Relaxed structures from a DFT study of an adlayer of SiH3 on Si-terminated C49-TiSi2(021) (axes a < c < b)

They can include metastable forms and reference structures, such as a clean host or a free molecule. Learned potentials proposed many of the starting structures, and made any amorphous part.

A slab (H45Si75Ti30), relaxed in rev-vdW-DF2 with the first 50 atoms held:
150
Lattice="11.7086 0 0 -1.6479 11.592 0 0 0 25" pbc="T T F"
Si 1.822 2.099 6
Si 10.859 4.418 6
Si 8.188 6.736 6
Si 5.517 9.055 6
Si 2.845 11.373 6
Si 8.806 2.053 6.371
Si 6.135 4.371 6.371
Si 3.464 6.689 6.371
Si 0.793 9.008 6.371
Si 9.83 11.326 6.371
Ti 7.108 0.096 7.026
Ti 4.437 2.414 7.026
Ti 1.766 4.732 7.026
Ti -0.906 7.051 7.026
Ti 8.132 9.369 7.026
Ti 11.299 2.226 7.299
Ti 8.627 4.544 7.299
Ti 5.956 6.863 7.299
Ti 3.285 9.181 7.299
Ti 0.614 11.499 7.299
Si 9.6 0.269 7.954
Si 6.929 2.587 7.954
Si 4.258 4.906 7.954
Si 1.586 7.224 7.954
Si -1.085 9.543 7.954
Si 4.876 0.222 8.325
Si 2.205 2.541 8.325
Si -0.466 4.859 8.325
Si 8.571 7.177 8.325
Si 5.9 9.496 8.325
Si 0.732 0.844 9.162
Si 9.77 3.162 9.162
Si 7.098 5.481 9.162
Si 4.427 7.799 9.162
Si 1.756 10.117 9.162
Si 7.717 0.797 9.533
Si 5.045 3.115 9.533
Si 2.374 5.434 9.533
Si -0.297 7.752 9.533
Si 8.74 10.07 9.533
Ti 3.347 1.158 10.188
Ti 0.676 3.477 10.188
Ti 9.713 5.795 10.188
Ti 7.042 8.114 10.188
Ti 4.371 10.432 10.188
Ti 10.209 0.97 10.46
Ti 7.538 3.289 10.46
Ti 4.866 5.607 10.46
Ti 2.195 7.926 10.46
Ti -0.476 10.244 10.46
Si 5.869 1.321 11.119
Si 0.494 5.99 11.09
Si 6.865 10.621 11.104
Si 3.169 3.634 11.164
Si 9.52 8.255 11.181
Si 1.089 1.275 11.471
Si 10.181 3.639 11.522
Si 7.464 5.918 11.48
Si 4.823 8.255 11.523
Si 2.162 10.575 11.512
Si 8.727 1.971 12.322
Si 6.06 4.249 12.345
Si 3.377 6.597 12.338
Si 0.711 8.933 12.327
Si 9.738 11.212 12.344
Si 1.169 4.178 12.69
Si 3.946 1.76 12.817
Si 10.312 6.341 12.763
Si 7.53 8.79 12.775
Si 4.993 10.911 12.789
Ti 8.541 4.435 13.301
Ti 0.522 11.422 13.301
Ti 11.23 2.186 13.364
Ti 5.848 6.791 13.37
Ti 3.191 9.049 13.403
H 5.613 0.434 13.512
Ti 3.856 4.396 13.544
Ti 1.127 6.759 13.502
Ti 7.506 11.396 13.528
Ti 6.517 2.025 13.572
Ti 10.242 8.977 13.567
Si 2.026 2.318 14.227
Si 8.346 6.914 14.191
H -0.199 3.405 14.848
Si 6.417 4.532 14.85
Si 10.016 11.516 14.844
Si 8.887 2.185 14.853
Si 1.93 4.89 14.939
Si 3.414 6.769 14.913
Si 0.906 9.194 14.853
H 6.11 7.642 15.013
Si 8.46 9.664 15.037
H 6.978 10.59 15.031
Si 2.423 11.01 14.982
Si 4.782 2.714 15.127
H 0.637 6.097 15.078
Si 7.422 0.214 15.328
H 6.215 1.39 15.256
H 3.764 4.076 15.314
Si 10.177 4.149 15.319
Si -0.609 7.261 15.296
Si 4.856 8.636 15.295
H 10.024 8.657 15.317
H 10.258 5.947 15.485
H 4.757 10.7 15.52
H 1.492 4.556 16.317
H 7.938 9.126 16.309
H 4.369 2.142 16.428
Si 8.288 6.835 16.526
Si 1.815 2.227 16.555
H 7.864 0.328 16.763
H 1.979 0.791 16.833
H 0.381 2.542 16.804
H 8.477 5.392 16.803
H -0.328 7.384 16.763
H 10.304 1.362 17.042
H 6.91 7.162 16.959
H 5.068 6.086 17.112
Si 11.05 0.085 17.189
Si 8.135 2.354 17.242
Si 5.791 4.787 17.2
Si 0.28 9.472 17.211
H 6.638 2.389 17.266
Si 2.766 6.551 17.302
Si 2.867 11.438 17.338
H 1.293 6.712 17.364
H 9.211 7.635 17.388
H -1.207 9.357 17.369
H 5.926 0.279 17.523
H 2.64 3.05 17.492
H 0.544 10.879 17.614
H 8.511 3.737 17.67
H 4.777 3.802 17.686
Si 10.79 4.281 17.717
Si 5.496 8.886 17.658
H 6.782 9.642 17.719
H 8.401 10.686 17.69
H 0.497 4.736 17.858
H 3.717 0.898 18.029
H 3.06 5.278 18.018
H 3.334 7.684 18.089
H 2.682 10.163 18.076
H 0.931 8.623 18.246
H 0.344 0.265 18.277
H 6.815 4.907 18.276
H 8.534 1.48 18.386
H 9.985 5.349 18.384
H 4.519 9.726 18.379
H 10.667 3.029 18.515
H 5.642 7.651 18.472
